Relaxed structures: Pnnm CuSe2(010) on Cmcm TiSi2(010)

4 cells of CuSe2(010) on 6 of TiSi2(010), with [100] along [10-1]; the film is strained by +0.9% and −0.3% in the plane and −0.2% along its normal. The learned potential PET-MAD placed the film on the substrate, for up to three pairs of terminations. DFT then relaxed up to 6 Å on each side of the interface, with the rest of the substrate held and the rest of the film rigid, and the same atoms of each slab alone.

The interface (16 Cu, 32 Se, 48 Si and 24 Ti atoms), relaxed in r2SCAN+rVV10:
120
Lattice="3.5224 3.5634 0 -10.5672 10.6902 0 0 0 38.4" pbc="T T F"
Si -0.004 0.892 7.054
Si -1.763 2.679 7.07
Si 1.759 2.679 7.07
Si -3.527 4.456 7.054
Si -0.005 4.456 7.054
Si -5.285 6.242 7.07
Si -1.763 6.242 7.07
Si -7.049 8.019 7.054
Si -3.527 8.019 7.054
Si -8.808 9.806 7.07
Si -5.286 9.806 7.07
Si -7.049 11.583 7.054
Ti -1.764 4.455 9.084
Ti 1.759 4.455 9.084
Ti -5.286 8.019 9.084
Ti -1.764 8.019 9.084
Ti -8.809 11.582 9.084
Ti -5.286 11.582 9.084
Si -0.003 2.674 9.571
Si -3.525 6.238 9.571
Si -0.003 6.238 9.571
Si -7.048 9.801 9.571
Si -3.525 9.801 9.571
Si -7.048 13.365 9.571
Si 0 0.89 11.188
Si -3.523 4.454 11.188
Si 0 4.454 11.188
Si -7.045 8.017 11.188
Si -3.523 8.017 11.188
Si -7.045 11.581 11.188
Ti -1.761 2.673 11.808
Ti 1.761 2.673 11.808
Ti -5.284 6.236 11.808
Ti -1.761 6.236 11.808
Ti -8.806 9.799 11.808
Ti -5.284 9.799 11.808
Si 0.001 2.679 13.797
Si -1.739 4.465 13.784
Si 1.764 4.459 13.774
Si -3.507 6.245 13.798
Si 0.016 6.259 13.806
Si -5.284 8.013 13.764
Si -1.746 8.026 13.78
Si -7.056 9.79 13.785
Si -3.521 9.796 13.786
Si -8.821 11.577 13.769
Si -5.3 11.574 13.767
Si -7.059 13.355 13.79
Ti -3.518 8.031 15.75
Ti -7.089 11.562 15.749
Ti -0.019 0.885 15.768
Ti -3.478 4.473 15.794
Ti 0.025 4.481 15.776
Ti -7.053 8.005 15.758
Si -5.309 9.78 16.323
Si 1.743 2.668 16.418
Si -5.269 6.249 16.374
Si -1.702 6.263 16.391
Si -8.859 9.774 16.361
Si -1.721 2.715 16.479
Si -5.297 8.046 17.936
Si -8.874 11.538 17.942
Si -5.367 11.534 17.912
Si 1.751 4.454 17.997
Si -1.574 4.566 18.046
Si -1.746 8.049 17.982
Ti -3.492 6.28 18.403
Ti -7.164 9.764 18.49
Ti -3.531 9.817 18.473
Ti 0.02 2.625 18.619
Ti -7.122 13.337 18.625
Ti 0.151 6.389 18.676
Cu -5.52 8.359 20.218
Se -3.726 4.893 20.442
Se -1.632 2.443 20.612
Se 1.65 2.624 20.68
Cu -0.114 4.462 20.651
Se -9.028 9.527 20.708
Se -3.538 10.074 20.848
Se -6.836 10.455 20.83
Cu 0.009 0.671 21.066
Cu -2.242 8.095 21.714
Se -1.8 5.653 21.821
Se -4.538 7.834 22.324
Se 0.274 0.442 23.606
Se -2.486 2.893 23.757
Se -5.048 5.468 23.838
Se -7.675 8.405 23.814
Cu -0.126 2.659 24.597
Cu -2.677 5.256 24.56
Cu -5.311 8.106 24.629
Cu -7.994 10.718 24.591
Se 2.342 2.49 24.798
Se -0.263 5.069 25.136
Se -5.554 10.612 25.102
Se -2.865 7.661 25.267
Se -0.717 1.995 26.907
Se -3.358 4.667 26.907
Se -6 7.34 26.907
Se -8.642 10.012 26.907
Cu 3.036 3.127 27.635
Cu 0.394 5.8 27.635
Cu -2.248 8.472 27.635
Cu -4.889 11.145 27.635
Se 0.62 3.358 28.264
Se -2.022 6.031 28.264
Se -4.664 8.704 28.264
Se -7.305 11.376 28.264
Se 0.124 0.181 30.179
Se -2.518 2.853 30.179
Se -5.16 5.526 30.179
Se -7.802 8.198 30.179
Cu -0.027 2.703 30.54
Cu -2.669 5.375 30.54
Cu -5.311 8.048 30.54
Cu -7.952 10.72 30.54
Se 2.252 2.33 31.447
Se -0.39 5.002 31.447
Se -3.032 7.675 31.447
Se -5.674 10.347 31.447

The strained slab of Pnnm CuSe2(010) alone (16 Cu and 32 Se atoms), relaxed in r2SCAN+rVV10:
48
Lattice="3.5224 3.5634 0 -10.5672 10.6902 0 0 0 24" pbc="T T F"
Se -0.842 1.852 6.603
Se -3.485 4.524 6.603
Se -6.127 7.195 6.603
Se -8.768 9.869 6.603
Cu 3.041 3.111 7.505
Cu 0.399 5.784 7.505
Cu -2.244 8.455 7.505
Cu -4.885 11.128 7.505
Se 0.563 3.285 7.86
Se -2.08 5.956 7.861
Se -4.722 8.629 7.859
Se -7.364 11.301 7.861
Se 0.17 0.213 9.782
Se -2.471 2.885 9.782
Se -5.114 5.558 9.782
Se -7.756 8.23 9.782
Cu -7.983 10.673 10.449
Cu -0.057 2.655 10.452
Cu -2.7 5.328 10.451
Cu -5.342 7.999 10.453
Se 2.351 2.415 11.137
Se -0.291 5.087 11.137
Se -2.933 7.76 11.137
Se -5.575 10.432 11.136
Se -0.728 1.963 12.857
Se -3.37 4.636 12.857
Se -6.012 7.308 12.857
Se -8.654 9.981 12.857
Cu 3.025 3.095 13.585
Cu 0.383 5.768 13.585
Cu -2.259 8.441 13.585
Cu -4.901 11.113 13.585
Se 0.609 3.326 14.214
Se -2.033 5.999 14.214
Se -4.675 8.672 14.214
Se -7.317 11.344 14.214
Se 0.112 0.149 16.129
Se -2.53 2.821 16.129
Se -5.171 5.494 16.129
Se -7.813 8.166 16.129
Cu -0.038 2.671 16.49
Cu -2.68 5.343 16.49
Cu -5.322 8.016 16.49
Cu -7.964 10.688 16.49
Se 2.24 2.298 17.397
Se -0.402 4.97 17.397
Se -3.043 7.643 17.397
Se -5.685 10.315 17.397

The interface (16 Cu, 32 Se, 48 Si and 24 Ti atoms), relaxed in r2SCAN+rVV10:
120
Lattice="3.5224 3.5634 0 -10.5672 10.6902 0 0 0 38.4" pbc="T T F"
Si -1.761 4.452 6.887
Si 1.762 4.452 6.887
Si -5.283 8.015 6.887
Si -1.761 8.015 6.887
Si -8.805 11.579 6.887
Si -5.283 11.579 6.887
Ti 0 2.671 7.477
Ti -3.522 6.235 7.477
Ti 0 6.235 7.477
Ti -7.045 9.798 7.477
Ti -3.522 9.798 7.477
Ti -7.045 13.361 7.477
Si 0.002 0.893 9.43
Si -3.52 4.457 9.43
Si 0.002 4.457 9.43
Si -7.043 8.02 9.43
Si -3.52 8.02 9.43
Si -7.043 11.584 9.43
Si -1.76 2.675 9.451
Si 1.763 2.675 9.451
Si -5.282 6.238 9.451
Si -1.76 6.238 9.451
Si -8.805 9.802 9.451
Si -5.282 9.802 9.451
Ti -1.761 4.454 11.447
Ti 1.761 4.454 11.447
Ti -5.284 8.018 11.447
Ti -1.761 8.018 11.447
Ti -8.806 11.581 11.447
Ti -5.284 11.581 11.447
Si 0 2.673 12.019
Si -3.522 6.236 12.019
Si 0 6.236 12.019
Si -7.045 9.799 12.019
Si -3.522 9.799 12.019
Si -7.045 13.363 12.019
Si 0 0.891 13.595
Si -3.522 4.454 13.595
Si 0 4.454 13.595
Si -7.045 8.018 13.595
Si -3.522 8.018 13.595
Si -7.045 11.581 13.595
Ti -1.76 2.678 14.168
Ti 1.76 2.672 14.154
Ti -5.287 6.231 14.193
Ti -1.763 6.237 14.18
Ti -8.804 9.799 14.167
Ti -5.281 9.796 14.178
Si 0.009 2.671 16.182
Si -1.751 4.455 16.195
Si 1.773 4.455 16.174
Si -3.53 6.23 16.201
Si 0.009 6.236 16.191
Si -5.292 8.008 16.192
Si -1.768 8.007 16.199
Si -7.044 9.806 16.194
Si -3.534 9.789 16.205
Si -8.808 11.59 16.169
Si -5.287 11.586 16.179
Si -7.043 13.374 16.18
Ti -0.036 0.858 18.117
Ti 0.014 4.445 18.13
Ti -7.032 8.06 18.141
Ti -7.065 11.579 18.123
Ti -3.479 4.471 18.152
Ti -3.532 8.003 18.236
Si -1.7 6.28 18.647
Si -5.236 9.854 18.649
Si -5.299 6.226 18.692
Si -1.75 2.604 18.907
Si 1.704 2.613 18.909
Si -8.875 9.797 18.86
Se -1.635 4.534 20.353
Se -6.979 9.897 20.354
Se -3.971 7.549 20.872
Se 1.236 2.108 21.157
Cu -3.723 5.132 21.829
Cu -6.342 7.773 21.846
Cu -1.162 2.383 21.882
Cu -9.06 10.361 21.918
Se -2.568 8.956 22.281
Se 2.678 3.581 22.413
Se 0.056 6.341 22.381
Se -5.163 11.606 22.393
Se -2.906 5.948 24.013
Se -5.549 8.618 24.018
Se -0.322 3.278 24.056
Se -8.183 11.234 24.066
Cu -0.471 5.772 24.721
Cu -3.139 8.383 24.691
Cu -5.721 11.081 24.731
Cu 2.113 3.011 24.76
Se -4.239 4.647 25.433
Se -6.834 7.267 25.44
Se -1.597 1.933 25.471
Se -9.521 9.949 25.477
Se 1.513 2.396 27.103
Se -1.128 5.068 27.103
Se -3.77 7.741 27.103
Se -6.412 10.413 27.103
Cu -0.898 2.637 27.83
Cu -3.54 5.31 27.83
Cu -6.181 7.982 27.83
Cu -8.823 10.655 27.83
Se 2.85 3.759 28.46
Se 0.208 6.432 28.46
Se -2.433 9.104 28.46
Se -5.075 11.777 28.46
Se -0.288 3.254 30.374
Se -2.93 5.926 30.374
Se -5.571 8.599 30.374
Se -8.213 11.271 30.374
Cu 2.203 3.103 30.735
Cu -0.439 5.776 30.735
Cu -3.08 8.448 30.735
Cu -5.722 11.121 30.735
Se -1.682 1.84 31.643
Se -4.324 4.512 31.643
Se -6.966 7.185 31.643
Se -9.608 9.857 31.643

The interface (16 Cu, 32 Se, 48 Si and 24 Ti atoms), relaxed in r2SCAN+rVV10:
120
Lattice="3.5224 3.5634 0 -10.5672 10.6902 0 0 0 38.4" pbc="T T F"
Ti -0.003 0.891 7.141
Ti -3.526 4.454 7.141
Ti -0.003 4.454 7.141
Ti -7.048 8.017 7.141
Ti -3.526 8.017 7.141
Ti -7.048 11.581 7.141
Si -1.764 2.673 7.324
Si 1.758 2.673 7.324
Si -5.287 6.236 7.324
Si -1.764 6.236 7.324
Si -8.809 9.8 7.324
Si -5.287 9.8 7.324
Si -1.762 4.453 9.052
Si 1.76 4.453 9.052
Si -5.284 8.016 9.052
Si -1.762 8.016 9.052
Si -8.807 11.579 9.052
Si -5.284 11.579 9.052
Ti 0.001 2.67 9.72
Ti -3.522 6.234 9.72
Ti 0.001 6.234 9.72
Ti -7.044 9.797 9.72
Ti -3.522 9.797 9.72
Ti -7.044 13.361 9.72
Si 0 0.891 11.674
Si -1.761 2.673 11.681
Si 1.761 2.673 11.681
Si -3.522 4.454 11.674
Si 0 4.454 11.674
Si -5.284 6.236 11.681
Si -1.761 6.236 11.681
Si -7.045 8.018 11.674
Si -3.522 8.018 11.674
Si -8.806 9.799 11.681
Si -5.284 9.799 11.681
Si -7.045 11.581 11.674
Ti -1.761 4.454 13.661
Ti 1.761 4.454 13.661
Ti -5.284 8.018 13.661
Ti -1.761 8.018 13.661
Ti -8.806 11.581 13.661
Ti -5.284 11.581 13.661
Si -0.008 2.673 14.243
Si -3.51 6.234 14.227
Si 0.004 6.237 14.242
Si -3.531 9.804 14.232
Si -7.049 13.356 14.222
Si -7.043 9.791 14.255
Si -0.004 0.884 15.826
Si -3.512 4.455 15.849
Si -0.006 4.455 15.849
Si -3.505 8.018 15.829
Si -7.037 11.577 15.839
Si -7.059 8.006 15.865
Ti -5.269 6.243 16.301
Ti 1.748 2.663 16.428
Ti -1.759 6.235 16.43
Ti -8.803 9.808 16.409
Ti -1.75 2.663 16.469
Ti -5.296 9.77 16.52
Si -1.849 8.017 18.291
Si -7.002 13.475 18.303
Si 0.032 2.648 18.442
Si 1.72 4.455 18.432
Si -3.59 6.124 18.387
Si -0.037 6.308 18.434
Si -5.291 7.878 18.407
Si -8.73 11.591 18.383
Si -5.17 11.668 18.351
Si -3.504 9.787 18.466
Si -1.725 4.448 18.644
Si -7.008 9.789 18.653
Cu 0.776 1.527 20.423
Se -6.453 12.386 20.4
Cu -4.481 6.852 20.476
Se -1.139 6.857 20.597
Se 1.218 4.058 20.7
Se -4.147 9.383 20.712
Cu -6.562 9.817 21.165
Cu -1.272 4.466 21.269
Se -3.61 5.016 21.824
Se -8.862 10.421 21.799
Se -6.363 7.468 21.936
Se -1.015 2.14 21.989
Se 2.247 2.53 23.628
Se -0.471 5.189 23.623
Se -3.058 7.845 23.638
Se -5.787 10.547 23.561
Cu -3.325 10.306 24.333
Cu 1.988 4.967 24.369
Cu -0.692 7.67 24.367
Cu -5.972 13.028 24.354
Se 0.917 1.237 25.049
Se -1.825 3.875 25.017
Se -4.395 6.568 25.05
Se -7.12 9.221 24.972
Se 1.311 4.316 26.727
Se -1.331 6.988 26.727
Se -3.973 9.661 26.727
Se -6.614 12.334 26.727
Cu 1.541 1.885 27.455
Cu -1.101 4.557 27.455
Cu -3.742 7.23 27.455
Cu -6.384 9.902 27.455
Se -0.875 2.116 28.084
Se -3.517 4.788 28.084
Se -6.158 7.461 28.084
Se -8.8 10.133 28.084
Se 2.151 2.501 29.999
Se -0.49 5.174 29.999
Se -3.132 7.846 29.999
Se -5.774 10.519 29.999
Cu 2.001 5.024 30.36
Cu -0.641 7.696 30.36
Cu -3.283 10.369 30.36
Cu -5.925 13.041 30.36
Se 0.757 1.087 31.267
Se -1.885 3.76 31.267
Se -4.527 6.432 31.267
Se -7.169 9.105 31.267
